Relaxed point defects in PbZrO3 (Pbam)

Each is one defect in a periodic cell, named by the atoms that it adds and removes. Nearby atoms may have rearranged, and its site needn't be the most stable one. Unless it was free, the lattice is the bulk crystal's, which may come from another functional.

Pb in place of one O atom (O47Pb17Zr16, charge +4), loosely relaxed in r2SCAN:
80
Lattice="-5.9167 0 8.221 5.9167 0 8.221 0 11.8255 0" pbc="T T T"
O 0.2 8.67 1.911
O 0.332 2.607 1.958
Zr 1.414 4.411 2.055
O -0.194 5.682 2.113
Zr -1.403 7.31 2.09
Pb -1.061 10.612 2.11
O -1.253 1.621 4.037
O 1.402 10.232 3.989
O 1.65 4.108 4.096
Pb 1.745 7.325 4.122
O -1.664 7.622 4.131
Pb 1.188 1.647 4.167
Pb -1.772 4.503 4.283
Pb -1.646 10.187 4.943
O -3.055 5.969 5.832
O -0.123 5.767 5.934
O 2.791 6.057 5.937
Zr 1.456 10.386 6.02
O -0.131 11.718 6.021
O -3.005 0.003 6.092
Zr -1.545 1.502 6.147
O 2.94 0.024 6.15
Zr 4.402 1.56 6.185
O 0.235 2.738 6.216
O -2.726 3.155 6.222
Zr 1.432 4.431 6.173
Zr -1.427 7.278 6.225
O -2.994 8.896 6.314
O -0.136 8.926 6.309
O 2.886 8.882 6.346
Zr -4.49 10.364 6.307
O 3.142 3.134 6.351
Pb 4.295 10.388 7.484
Pb 4.221 4.572 8.113
Pb 1.801 7.389 8.132
O -1.213 1.347 8.207
Pb -4.645 1.468 8.218
Pb 1.23 1.464 8.186
O -4.146 4.644 8.224
O 1.696 4.787 8.206
O -1.715 6.935 8.228
O 4.134 7.084 8.22
O 1.302 10.618 8.214
O 4.754 1.257 8.276
Pb -1.675 4.365 8.256
Pb -1.057 10.367 8.34
O -4.746 10.736 8.329
Pb -4.165 7.245 8.411
O -2.745 8.884 9.876
O 3.209 3.357 10.078
O 0.101 8.804 10.089
O 3.221 9.141 10.147
Zr 4.285 1.781 10.233
O 0.328 2.704 10.156
O -2.643 3.243 10.178
Zr -4.055 10.24 10.224
O -3.083 0.182 10.314
O 2.845 0.238 10.34
Zr -1.521 1.497 10.26
Zr 1.407 4.508 10.27
Zr -1.334 7.34 10.283
Zr 1.546 10.406 10.291
O -0.283 5.621 10.413
O -3.234 6.14 10.477
O 2.701 6.192 10.527
O -0.142 11.682 10.465
Pb -1.731 4.335 12.232
Pb 1.183 1.648 12.269
O -1.294 1.81 12.337
O 1.58 4.117 12.32
O -1.666 7.629 12.297
Pb -1.062 10.332 12.275
Pb 1.802 7.422 12.41
O 1.361 10.145 12.364
O -0.196 11.668 14.176
O -0.111 5.789 14.322
Zr -1.419 7.322 14.327
Zr 1.41 4.419 14.388
O 0.235 2.739 14.541
O -0.137 8.922 14.533

Pb in place of one O atom (O47Pb17Zr16, charge -2), loosely relaxed in r2SCAN:
80
Lattice="-5.9167 0 8.221 5.9167 0 8.221 0 11.8255 0" pbc="T T T"
O 0.134 2.734 2.02
Zr 1.345 4.382 2.05
O 0.655 8.196 2.042
Zr -1.308 7.524 2.092
O -0.221 5.679 2.245
Pb -0.928 10.816 2.31
Pb 1.037 1.158 3.717
Pb -1.705 4.561 3.963
O -1.703 1.836 4.099
O 1.661 4.268 4.098
Pb 1.669 7.31 4.067
O -1.625 7.746 4.144
O 1.877 9.944 4.091
Pb -1.655 10.24 4.887
O -2.945 5.863 5.767
O 0.01 5.914 5.899
O 3.06 5.872 5.943
O -0.053 11.8 5.882
O 2.945 0.01 6.046
Zr 4.32 1.542 6.114
Zr -1.554 1.565 6.129
Zr 1.381 4.435 6.149
Zr 1.514 10.337 6.06
O -3.222 0.308 6.231
Zr -1.432 7.289 6.229
Zr -4.317 10.285 6.24
O 3.083 3.126 6.29
O -0.073 8.912 6.303
O 0.004 2.969 6.357
O -2.871 3.082 6.55
O -3.182 8.557 6.488
O 2.865 8.778 6.5
Pb 4.456 10.452 7.666
Pb -4.691 1.324 7.976
Pb 4.158 4.575 8.071
O -1.241 1.227 8.22
O 4.485 1.388 8.2
Pb 1.201 1.484 8.186
O -4.241 4.722 8.241
O 1.714 4.784 8.207
O -1.589 6.901 8.231
O -4.499 10.532 8.239
O 1.389 10.63 8.208
Pb -1.743 4.286 8.259
O 4.322 7.151 8.264
Pb -4.181 7.273 8.274
Pb 1.789 7.578 8.297
Pb -1.083 10.363 8.448
O -2.695 8.874 9.784
O 0.167 2.833 10.021
O 3.222 3.434 10.035
O 2.828 8.738 10.045
O -2.786 3.114 10.119
O 0.059 8.901 10.097
O 2.278 0.726 10.237
Zr 4.156 1.683 10.2
Zr -4.165 10.13 10.243
Zr -1.548 1.454 10.27
Zr 1.401 4.456 10.262
Zr -1.339 7.36 10.279
Zr 1.705 10.514 10.279
O -3.108 0.101 10.383
O -0.231 11.593 10.384
O 0.013 5.882 10.573
O -3.021 6 10.559
O 2.918 6.031 10.694
O -1.276 1.709 12.3
O 1.617 3.999 12.316
Pb -1.877 4.445 12.287
Pb 1.831 7.377 12.265
O -1.642 7.747 12.313
Pb -1.096 10.275 12.291
O 1.443 10.306 12.318
Pb 1.285 1.533 12.411
O 0.035 5.922 14.24
Zr 1.437 4.433 14.356
Zr -1.413 7.369 14.351
O -0.091 8.983 14.423
O -0.055 11.797 14.368
O 0.15 2.828 14.552

Pb in place of one O atom (O47Pb17Zr16, charge -4), loosely relaxed in r2SCAN:
80
Lattice="-5.9167 0 8.221 5.9167 0 8.221 0 11.8255 0" pbc="T T T"
O 0.016 2.853 1.821
Zr 1.347 4.371 2.018
Zr -1.267 7.514 2.045
O 0.702 8.185 2.008
Pb -0.889 10.841 2.151
O -0.205 5.696 2.268
Pb -1.708 4.639 3.94
Pb 1.209 1.221 4.142
O -1.562 1.804 4.108
O 1.621 4.272 4.057
Pb 1.688 7.236 4.093
O -1.508 7.7 4.117
O 1.663 9.858 4.149
Pb -1.586 10.245 4.873
O 2.774 0.191 5.69
O 0.001 0.006 5.839
O -2.945 5.939 5.833
O -3.069 0.105 6.011
O 3.047 5.829 5.996
O 0.048 5.929 5.973
O 3.122 3.119 6.053
Zr 1.398 4.398 6.145
Zr -1.597 1.551 6.168
Zr -1.41 7.321 6.217
Zr 1.6 10.292 6.159
O 0.068 2.887 6.272
O -3.093 8.771 6.267
O -2.851 3.122 6.446
O 2.756 8.618 6.406
O -0.073 8.948 6.467
Pb 4.398 10.653 7.693
Pb 4.181 4.316 8.034
O -1.317 1.231 8.225
Pb 1.301 1.463 8.22
O 3.936 1.735 8.184
Pb -1.806 4.333 8.242
O 1.743 4.551 8.198
O -4.161 4.804 8.236
O -1.663 6.987 8.209
Pb -4.145 7.334 8.198
O 1.358 10.738 8.213
O 4.275 7.132 8.287
O -4.1 10.436 8.259
Pb 1.799 7.451 8.38
Pb -1.132 10.281 8.429
Pb -4.956 0.893 8.485
O -2.598 8.893 9.917
O 0.097 8.898 10.025
O 0.176 2.795 10.082
O -2.799 3.124 10.112
O 2.82 8.691 10.122
O 2.301 0.678 10.329
Zr -1.57 1.466 10.257
Zr 4.144 1.738 10.293
O 3.194 3.471 10.269
Zr 1.386 4.445 10.281
O 0.082 5.946 10.275
Zr -1.37 7.316 10.329
Zr -4.118 10.08 10.331
Zr 1.686 10.455 10.294
O -3.053 6.046 10.476
O -0.186 11.63 10.473
O 2.928 6.054 10.675
O -2.918 11.773 10.713
Pb -1.255 10.418 12.182
Pb 1.234 1.543 12.33
O -1.342 1.896 12.271
O 1.458 4.223 12.342
Pb 1.868 7.46 12.254
O -1.552 7.585 12.35
O 1.646 10.144 12.302
Pb -1.843 4.285 12.405
O -0.039 11.819 13.583
Zr -1.469 1.461 14.362
Zr 1.409 4.432 14.374
O 0.054 5.964 14.413
Zr -1.437 7.358 14.409
Zr 1.415 10.389 14.456
O 0.014 2.939 14.563
O -0.153 9.032 14.609

Pb in place of one O atom (O47Pb17Zr16, charge +3, atomic moments summing to 0.7 μB), loosely relaxed in r2SCAN:
80
Lattice="-5.9167 0 8.221 5.9167 0 8.221 0 11.8255 0" pbc="T T T"
O 0.186 8.693 1.889
O 0.319 2.634 1.955
Zr 1.415 4.435 2.04
O -0.179 5.71 2.149
Zr -1.404 7.337 2.089
Pb -1.072 10.624 2.395
O -1.267 1.608 4.02
O 1.447 10.202 3.993
O 1.646 4.095 4.088
Pb 1.739 7.335 4.104
O -1.681 7.673 4.144
Pb 1.179 1.658 4.154
Pb -1.765 4.498 4.254
Pb -1.652 10.175 5.117
O -3.035 5.925 5.793
O -0.14 5.741 5.92
O 2.807 6.05 5.889
Zr 1.496 10.384 6.034
O -0.088 11.745 5.998
O -3.108 0.132 6.123
Zr -1.548 1.507 6.135
O 2.947 0.031 6.155
Zr 4.396 1.555 6.162
O 0.239 2.749 6.203
O -2.707 3.171 6.222
Zr 1.44 4.441 6.165
Zr -1.424 7.257 6.228
O 3.157 3.15 6.322
Zr -4.485 10.36 6.274
O -3.168 8.705 6.448
O -0.057 8.84 6.355
O 2.897 8.879 6.402
Pb 4.373 10.424 7.627
Pb 4.209 4.582 8.118
O -1.207 1.337 8.193
O 4.748 1.29 8.232
Pb -4.63 1.442 8.19
Pb 1.227 1.459 8.163
Pb -1.688 4.36 8.241
O -4.141 4.633 8.21
O 1.715 4.779 8.197
O -1.722 6.898 8.227
O 4.154 7.056 8.22
Pb 1.8 7.477 8.161
O 1.287 10.637 8.21
Pb -4.181 7.331 8.295
O -4.722 10.731 8.282
Pb -1.055 10.369 8.397
O -2.795 8.854 9.84
O 3.174 9.102 10.038
O 0.313 2.718 10.13
O 3.205 3.338 10.055
O 0.067 8.822 10.051
Zr -1.516 1.498 10.249
Zr 4.304 1.768 10.195
O -2.653 3.228 10.168
Zr -4.093 10.241 10.193
O -3.071 0.16 10.282
O 2.844 0.239 10.315
Zr 1.411 4.504 10.26
Zr -1.356 7.331 10.282
Zr 1.56 10.406 10.288
O -0.24 5.662 10.429
O -3.168 6.082 10.547
O -0.147 11.675 10.454
O 2.744 6.154 10.556
Pb -1.758 4.354 12.218
Pb 1.19 1.644 12.284
O -1.3 1.794 12.318
O 1.588 4.094 12.308
O -1.668 7.694 12.298
Pb -1.093 10.345 12.302
Pb 1.794 7.4 12.421
O 1.373 10.126 12.354
O -0.188 11.671 14.161
O -0.082 5.824 14.304
Zr -1.432 7.345 14.332
Zr 1.405 4.418 14.376
O 0.257 2.724 14.497
O -0.152 8.937 14.552

Pb in place of one O atom (O47Pb17Zr16, charge +1, atomic moments summing to 0.7 μB), loosely relaxed in r2SCAN:
80
Lattice="-5.9167 0 8.221 5.9167 0 8.221 0 11.8255 0" pbc="T T T"
O 0.292 2.71 1.913
O 0.207 8.663 1.884
Zr 1.405 4.482 2.044
Zr -1.463 7.429 2.07
O -0.159 5.783 2.211
Pb -1.149 10.619 2.185
O -1.289 1.723 4.07
O 1.642 4.058 4.094
Pb -1.742 4.601 4.111
Pb 1.694 7.383 4.125
O -1.678 7.712 4.138
O 1.627 10.045 4.055
Pb 1.146 1.624 4.173
Pb -1.607 10.212 4.954
O -2.984 5.896 5.815
O 2.89 5.962 5.793
O -0.06 5.835 5.909
O -0.041 11.765 5.947
O -3.049 0.121 6.099
O 2.908 0.099 6.124
Zr 4.409 1.57 6.145
Zr 1.503 10.381 6.054
Zr -1.533 1.533 6.163
Zr 1.422 4.454 6.177
Zr -1.456 7.291 6.217
O 0.256 2.761 6.252
O 3.191 3.191 6.31
O -0.081 8.9 6.321
Zr -4.436 10.37 6.254
O -2.768 3.112 6.401
O 2.866 8.81 6.418
O -3.084 8.764 6.495
Pb 4.396 10.435 7.514
Pb 4.213 4.582 8.128
Pb 1.679 7.477 8.15
O -1.158 1.276 8.211
O 4.71 1.274 8.229
Pb 1.272 1.43 8.24
Pb -4.667 1.475 8.17
Pb -1.762 4.376 8.218
O -4.156 4.721 8.227
O 1.741 4.8 8.208
O -1.694 6.928 8.229
O 4.116 7.064 8.226
Pb -4.234 7.458 8.222
O 1.353 10.57 8.237
O -4.659 10.697 8.256
Pb -1.081 10.392 8.423
O -2.909 8.804 9.812
O 3.167 3.27 10
O 0.292 2.75 10.119
O -2.709 3.172 10.098
O 2.501 8.412 10.123
O -0.147 9.001 10.148
Zr 4.337 1.76 10.222
Zr -4.147 10.267 10.234
O -2.958 0.072 10.329
Zr -1.506 1.527 10.263
Zr 1.419 4.478 10.282
Zr -1.412 7.352 10.281
Zr 1.685 10.352 10.29
O 2.757 0.378 10.376
O -0.021 5.891 10.463
O -0.033 11.733 10.482
O -3.075 6.014 10.626
O 2.95 5.877 10.744
Pb 1.231 1.53 12.236
Pb 1.742 7.407 12.215
Pb -1.075 10.331 12.161
O -1.304 1.801 12.317
O 1.59 4.029 12.331
Pb -1.825 4.418 12.319
O -1.666 7.744 12.314
O 1.44 10.1 12.342
O -0.097 11.737 14.136
O -0.111 5.797 14.302
Zr -1.436 7.353 14.334
Zr 1.422 4.432 14.358
O 0.227 2.775 14.597
O -0.062 8.872 14.58

Pb in place of one O atom (O47Pb17Zr16, charge +5, atomic moments summing to 0.9 μB), loosely relaxed in r2SCAN:
80
Lattice="-5.9167 0 8.221 5.9167 0 8.221 0 11.8255 0" pbc="T T T"
O 0.345 2.599 1.949
O 0.178 8.678 1.9
Zr 1.424 4.408 2.057
O -0.193 5.676 2.132
Zr -1.418 7.277 2.086
Pb -1.146 10.531 2.13
O -1.241 1.624 4.033
O 1.394 10.234 3.997
O 1.657 4.108 4.095
Pb 1.751 7.325 4.116
O -1.678 7.717 4.123
Pb 1.204 1.646 4.161
Pb -1.77 4.475 4.278
Pb -1.617 10.177 4.985
O -3.05 5.983 5.8
O -0.129 5.766 5.912
O 2.779 6.082 5.934
Zr 1.472 10.382 6.033
O -0.149 11.689 5.984
Zr -1.535 1.516 6.144
O -2.982 11.815 6.067
O 2.951 0.024 6.171
Zr 4.409 1.576 6.188
O 0.246 2.727 6.216
O -2.72 3.159 6.219
Zr 1.436 4.435 6.172
Zr -1.426 7.268 6.223
O 3.155 3.15 6.343
O -2.974 8.916 6.323
O -0.133 8.929 6.294
Zr -4.484 10.365 6.3
O 2.914 8.907 6.386
Pb 4.331 10.42 7.48
Pb 4.23 4.561 8.119
Pb 1.803 7.387 8.143
O -1.204 1.328 8.201
Pb -4.632 1.468 8.216
Pb 1.237 1.47 8.201
O -4.136 4.673 8.222
O 1.705 4.793 8.206
O -1.723 6.946 8.223
O 4.133 7.063 8.226
O 1.275 10.638 8.207
O 4.772 1.244 8.274
Pb -1.668 4.373 8.262
O -4.752 10.75 8.328
Pb -4.159 7.248 8.412
Pb -1.087 10.377 8.352
O -2.761 8.892 9.893
O 3.205 3.335 10.075
O 0.076 8.817 10.097
O 3.158 9.084 10.11
Zr 4.299 1.772 10.23
O 0.324 2.7 10.152
O -2.636 3.25 10.175
Zr -4.075 10.248 10.229
O -3.092 0.185 10.313
O 2.877 0.204 10.32
Zr -1.525 1.499 10.256
Zr 1.405 4.499 10.269
Zr -1.344 7.338 10.29
Zr 1.514 10.397 10.282
O -0.277 5.628 10.408
O -3.239 6.151 10.477
O -0.154 11.677 10.462
O 2.712 6.174 10.553
Pb -1.719 4.335 12.24
Pb 1.177 1.654 12.275
O -1.288 1.806 12.338
O 1.573 4.104 12.319
O -1.669 7.644 12.305
Pb -1.077 10.325 12.267
Pb 1.791 7.433 12.396
O 1.371 10.15 12.365
O -0.203 11.659 14.188
O -0.11 5.793 14.321
Zr -1.417 7.32 14.335
Zr 1.415 4.429 14.386
O 0.246 2.741 14.537
O -0.135 8.931 14.553

Pb in place of one O atom (O47Pb17Zr16, charge -1, atomic moments summing to 0.7 μB), loosely relaxed in r2SCAN:
80
Lattice="-5.9167 0 8.221 5.9167 0 8.221 0 11.8255 0" pbc="T T T"
O 0.189 2.698 1.932
Zr 1.363 4.387 2.044
O 0.687 8.149 1.976
Zr -1.288 7.51 2.073
O -0.229 5.65 2.232
Pb -1.026 10.749 2.274
Pb 1.023 1.153 3.758
Pb -1.712 4.604 3.95
O -1.558 1.824 4.086
O 1.664 4.247 4.09
Pb 1.656 7.276 4.073
O -1.542 7.681 4.125
O 1.726 9.965 4.102
Pb -1.571 10.208 4.931
O -2.932 5.877 5.855
O 0.046 5.93 5.903
O 3.033 5.873 5.946
O 0.001 11.82 5.896
O -2.995 0.048 6.138
Zr 4.324 1.543 6.12
Zr -1.552 1.551 6.132
Zr 1.52 10.336 6.092
O 2.98 11.81 6.088
Zr 1.382 4.418 6.155
Zr -1.41 7.273 6.213
O 3.076 3.12 6.294
Zr -4.42 10.34 6.263
O -0.008 2.97 6.377
O -3.021 8.795 6.358
O -0.052 8.915 6.382
O -2.928 3.004 6.538
O 2.88 8.789 6.504
Pb 4.418 10.418 7.591
Pb -4.798 1.437 8.058
Pb 4.178 4.567 8.069
O -1.238 1.251 8.226
O 4.538 1.372 8.22
Pb 1.182 1.495 8.213
Pb -1.767 4.277 8.214
O -4.23 4.758 8.237
O 1.699 4.776 8.21
O -1.595 6.953 8.229
Pb -4.145 7.293 8.234
O 1.401 10.619 8.246
O 4.285 7.153 8.258
Pb 1.797 7.547 8.282
O -4.605 10.522 8.269
Pb -1.092 10.341 8.467
O -2.685 8.906 9.803
O 0.184 2.822 10.083
O -2.781 3.123 10.098
O 3.226 3.436 10.051
O 2.763 8.676 10.132
Zr 4.16 1.702 10.224
O 0.011 8.946 10.211
O 2.289 0.756 10.28
Zr -1.582 1.44 10.261
Zr 1.403 4.472 10.254
Zr -1.372 7.335 10.28
Zr -4.197 10.106 10.251
Zr 1.713 10.532 10.298
O -3.105 0.068 10.388
O -0.199 11.653 10.418
O -3.039 6.011 10.526
O 0.045 5.929 10.559
O 2.926 6.019 10.682
Pb 1.822 7.466 12.131
Pb -1.075 10.199 12.173
Pb 1.202 1.581 12.311
O -1.314 1.771 12.305
O 1.609 4.026 12.321
Pb -1.871 4.393 12.306
O -1.68 7.725 12.313
O 1.448 10.296 12.332
Zr 1.433 4.45 14.343
O 0.007 5.904 14.262
Zr -1.421 7.342 14.336
O -0.026 0.026 14.355
O -0.108 8.965 14.421
O 0.097 2.885 14.608

Pb in place of one O atom (O47Pb17Zr16, charge -3, atomic moments summing to 0.6 μB), loosely relaxed in r2SCAN:
80
Lattice="-5.9167 0 8.221 5.9167 0 8.221 0 11.8255 0" pbc="T T T"
O 0.052 2.813 1.811
Zr 1.347 4.374 2.022
Zr -1.271 7.514 2.043
O 0.703 8.18 2.011
Pb -0.881 10.885 2.117
O -0.205 5.685 2.256
Pb -1.712 4.624 3.962
Pb 1.181 1.232 4.121
O -1.576 1.825 4.105
O 1.624 4.286 4.056
Pb 1.661 7.196 4.06
O -1.515 7.704 4.113
O 1.722 9.821 4.139
Pb -1.594 10.249 4.784
O 2.775 0.174 5.706
O -2.959 5.934 5.807
O -0.018 11.805 5.82
O 0.023 5.903 5.944
O -3.048 0.088 6.024
O 3.119 3.155 6.048
O 3.021 5.877 5.974
Zr 1.387 4.406 6.147
Zr 1.524 10.301 6.116
Zr -1.597 1.549 6.171
Zr 4.381 1.497 6.167
Zr -1.412 7.303 6.211
Zr -4.42 10.318 6.238
O 0.085 2.868 6.255
O -3.069 8.739 6.308
O -2.85 3.112 6.455
O 2.849 8.745 6.522
O -0.054 8.928 6.458
Pb 4.323 10.504 7.637
Pb 4.172 4.373 8.062
O -1.301 1.241 8.226
Pb 1.298 1.475 8.233
O 3.916 1.707 8.176
O 1.727 4.571 8.198
O -4.163 4.786 8.233
O -1.639 6.942 8.206
Pb -4.142 7.304 8.22
O -4.252 10.486 8.248
O 1.489 10.738 8.2
Pb -1.786 4.323 8.255
O 4.308 7.123 8.274
Pb 1.794 7.483 8.378
Pb -1.128 10.289 8.434
Pb -4.89 1.074 8.497
O -2.61 8.909 9.808
O 0.103 8.899 9.976
O 0.169 2.806 10.084
O -2.789 3.128 10.144
O 2.839 8.718 10.091
O 3.224 3.49 10.213
Zr -1.561 1.458 10.259
Zr 4.125 1.719 10.292
Zr 1.388 4.44 10.285
Zr -1.358 7.339 10.311
Zr -4.129 10.076 10.327
Zr 1.689 10.481 10.294
O 2.283 0.71 10.36
O 0.077 5.945 10.376
O -3.055 6.061 10.474
O -0.194 11.614 10.468
O -2.964 11.794 10.642
O 2.922 6.059 10.671
Pb 1.859 7.428 12.238
O -1.311 1.83 12.289
O 1.523 4.122 12.34
O -1.59 7.681 12.327
O 1.582 10.168 12.302
Pb -1.235 10.433 12.26
Pb 1.219 1.527 12.407
Pb -1.844 4.292 12.382
O -0.054 11.789 13.918
O 0.045 5.947 14.337
Zr 1.41 4.422 14.372
Zr -1.431 7.344 14.381
O 0.021 2.93 14.578
O -0.136 9.008 14.589

Pb in place of one O atom (O47Pb17Zr16, charge -5, atomic moments summing to 0.6 μB), loosely relaxed in r2SCAN:
80
Lattice="-5.9167 0 8.221 5.9167 0 8.221 0 11.8255 0" pbc="T T T"
O 0.008 2.869 1.887
Zr 1.355 4.372 2.033
Zr -1.247 7.52 2.038
O 0.734 8.179 1.995
Pb -0.975 10.772 2.104
O -0.197 5.705 2.269
Pb 1.229 1.147 3.948
Pb -1.711 4.64 3.913
O -1.623 1.785 4.12
O 1.646 4.395 4.072
Pb 1.695 7.244 4.091
O -1.483 7.675 4.118
O 1.668 9.771 4.172
Pb -1.55 10.258 4.885
O 2.734 0.206 5.575
O -0.015 0.016 5.916
O -2.906 5.904 5.892
O -3.043 0.076 6.022
O 0.087 5.967 6.038
O 3.104 3.104 6.061
Zr 1.394 4.394 6.147
O 3.08 5.808 6.055
Zr 1.61 10.327 6.147
Zr -1.57 1.537 6.166
Zr -1.405 7.326 6.212
O -3.077 8.784 6.223
O -0.009 2.968 6.34
O 2.757 8.61 6.429
O -2.894 3.079 6.49
O -0.069 8.965 6.458
Pb 4.366 10.593 7.631
Pb 4.19 4.273 8.009
O -1.319 1.248 8.243
Pb 1.283 1.473 8.232
O 3.981 1.752 8.184
Pb -1.819 4.314 8.198
O 1.745 4.546 8.206
O -4.203 4.804 8.243
O -1.668 7.111 8.222
Pb -4.155 7.311 8.194
O 1.388 10.734 8.212
O 4.304 7.139 8.295
O -4.096 10.385 8.27
Pb -5.008 0.82 8.434
Pb 1.798 7.461 8.358
Pb -1.147 10.269 8.45
O 0.13 8.89 10.016
O 0.177 2.809 10.072
O -2.787 3.151 10.102
O -2.538 9.004 10.078
O 2.812 8.664 10.158
O 2.278 0.697 10.322
Zr -1.571 1.479 10.269
Zr 4.16 1.719 10.302
O 3.182 3.441 10.275
Zr 1.39 4.459 10.275
O 0.09 5.966 10.302
Zr -1.386 7.328 10.322
Zr 1.681 10.461 10.289
O -3.065 6.089 10.414
Zr -4.173 10.117 10.356
O -0.201 11.616 10.451
O 2.944 6.037 10.674
O -2.921 11.801 10.719
Pb 1.873 7.5 12.213
Pb -1.279 10.385 12.164
Pb 1.247 1.551 12.342
O -1.303 1.907 12.27
O 1.482 4.225 12.344
O 1.649 10.153 12.292
Pb -1.825 4.267 12.45
O -1.555 7.55 12.36
O -0.039 11.814 13.562
Zr -1.496 1.401 14.353
Zr 1.403 4.416 14.375
O 0.086 5.983 14.409
Zr -1.433 7.342 14.415
Zr 1.419 10.392 14.445
O -0.027 2.964 14.536
O -0.152 9.032 14.557

Pb in place of one Zr atom (O48Pb17Zr15, charge -2), relaxed in r2SCAN:
80
Lattice="-5.9167 0 8.221 5.9167 0 8.221 0 11.8255 0" pbc="T T T"
O -0.133 8.948 1.743
O 0.319 2.281 1.948
Pb 1.198 4.488 1.904
Zr -1.487 7.475 2.107
Zr 1.488 10.328 2.077
O -0.163 11.592 2.434
O -0.125 6.241 2.847
Pb 1.204 1.48 3.945
Pb -1.709 4.554 4.019
O -1.374 1.684 4.114
Pb 1.67 7.325 4.051
O -1.805 7.991 4.148
O 1.357 10.011 4.126
O 1.755 3.945 4.208
Pb -1.262 10.477 4.198
O -2.852 5.891 5.567
O 3.003 5.888 5.894
O 0 11.795 5.909
O 0.026 5.947 5.954
Zr -1.527 1.478 6.146
Zr 4.399 1.462 6.147
Zr 1.428 4.435 6.143
Zr -1.438 7.396 6.13
Zr 1.55 10.361 6.146
O -2.913 11.754 6.061
O 3.02 11.774 6.058
Zr -4.407 10.364 6.18
O 0.135 2.85 6.443
O -2.817 3.03 6.398
O -3.231 8.67 6.437
O -0.172 8.986 6.404
O 3.083 3.003 6.54
O 2.81 8.751 6.469
O -3.861 5.024 7.94
Pb 1.227 1.516 8.146
Pb 4.133 4.363 8.122
O -1.19 1.11 8.23
O 4.734 1.07 8.203
Pb -4.681 1.423 8.178
Pb -1.702 4.39 8.175
O 1.803 4.774 8.22
O -1.763 7.101 8.19
Pb -4.192 7.428 8.216
Pb 1.78 7.429 8.165
Pb -1.208 10.303 8.159
Pb 4.666 10.277 8.231
O -4.743 10.729 8.226
O 1.167 10.674 8.227
O 4.192 7.052 8.262
O 3.224 3.099 9.995
O -2.561 3.183 10.038
O 2.725 8.759 10.005
O -0.215 9.041 10.048
O 0.29 2.733 10.066
O -3.113 8.773 10.073
Zr -1.54 1.437 10.25
Zr 4.366 1.408 10.259
Zr 1.438 4.435 10.26
O -0.021 5.869 10.348
Zr -1.424 7.386 10.272
Zr 1.479 10.348 10.271
O -3.101 0.115 10.391
O 2.863 0.003 10.465
O 2.966 5.903 10.669
O -0.046 11.807 10.675
O -2.938 6.042 10.75
Pb -1.869 4.388 12.11
Pb 1.167 1.457 12.219
O -1.36 1.824 12.327
O 1.62 4.044 12.28
O -1.449 7.781 12.349
Pb 1.741 7.393 12.37
O 1.295 9.982 12.35
Pb -1.171 10.261 12.368
O 0.056 0.055 14.031
Zr 1.446 4.425 14.312
O 0.133 6.026 14.265
Zr -1.416 7.35 14.372
O -0.232 9.068 14.634
O 0.103 2.925 14.696

Pb in place of one Zr atom (O48Pb17Zr15, charge -1, atomic moments summing to 0.9 μB), loosely relaxed in r2SCAN:
80
Lattice="-5.9167 0 8.221 5.9167 0 8.221 0 11.8255 0" pbc="T T T"
O -0.15 8.968 1.765
O 0.297 2.46 1.919
Pb 1.332 4.453 1.975
Zr -1.478 7.452 2.079
O -0.111 11.687 2.429
O -0.063 6.114 2.619
Pb 1.179 1.465 3.957
Pb -1.748 4.539 4.031
O -1.371 1.734 4.111
Pb 1.685 7.318 4.062
O -1.71 7.881 4.133
O 1.333 10.013 4.122
O 1.748 3.951 4.189
Pb -1.205 10.442 4.174
O -2.878 5.877 5.668
O 0.035 5.938 5.937
O 2.987 5.9 5.856
O -0.007 11.803 5.879
O -2.907 11.76 6.047
O 3.009 11.779 6.048
Zr -1.531 1.486 6.146
Zr -1.428 7.381 6.146
Zr 4.389 1.463 6.151
Zr 1.435 4.431 6.151
Zr -4.395 10.368 6.167
Zr 1.547 10.359 6.152
O 0.127 2.861 6.443
O -2.835 3.032 6.424
O -3.208 8.679 6.396
O -0.179 8.991 6.409
O 3.093 3.021 6.528
O 2.801 8.75 6.455
O -3.985 4.951 8.059
O -1.187 1.12 8.227
O 4.734 1.093 8.212
Pb -4.702 1.438 8.17
Pb 1.223 1.524 8.16
Pb -1.717 4.387 8.164
Pb 4.15 4.354 8.156
O 1.796 4.781 8.217
O -1.779 7.074 8.201
O 4.174 7.052 8.243
Pb -4.193 7.44 8.213
Pb 1.763 7.441 8.18
Pb -1.206 10.304 8.168
Pb 4.675 10.285 8.219
O -4.735 10.7 8.218
O 1.169 10.681 8.222
O 3.208 3.108 10.012
O -2.573 3.19 10.049
O 2.752 8.764 10.007
O -0.198 9.013 10.036
O 0.277 2.749 10.071
O -3.123 8.767 10.059
Zr -1.534 1.434 10.258
Zr 4.355 1.423 10.262
Zr 1.433 4.445 10.263
Zr -1.429 7.389 10.272
Zr -4.419 10.334 10.29
Zr 1.485 10.343 10.269
O -3.091 0.112 10.399
O -0.039 5.861 10.365
O 2.861 0.027 10.452
O 2.955 5.913 10.674
O -0.048 11.802 10.665
O -2.953 6.005 10.756
Pb 1.157 1.455 12.222
Pb -1.818 4.402 12.174
O -1.357 1.832 12.332
O 1.612 4.054 12.299
O -1.502 7.779 12.339
O 1.301 9.983 12.341
Pb 1.767 7.377 12.393
Pb -1.163 10.281 12.385
O 0.053 0.054 14.04
O 0.109 6.012 14.25
Zr 1.432 4.425 14.332
Zr -1.426 7.354 14.363
O -0.228 9.059 14.614
O 0.102 2.914 14.685
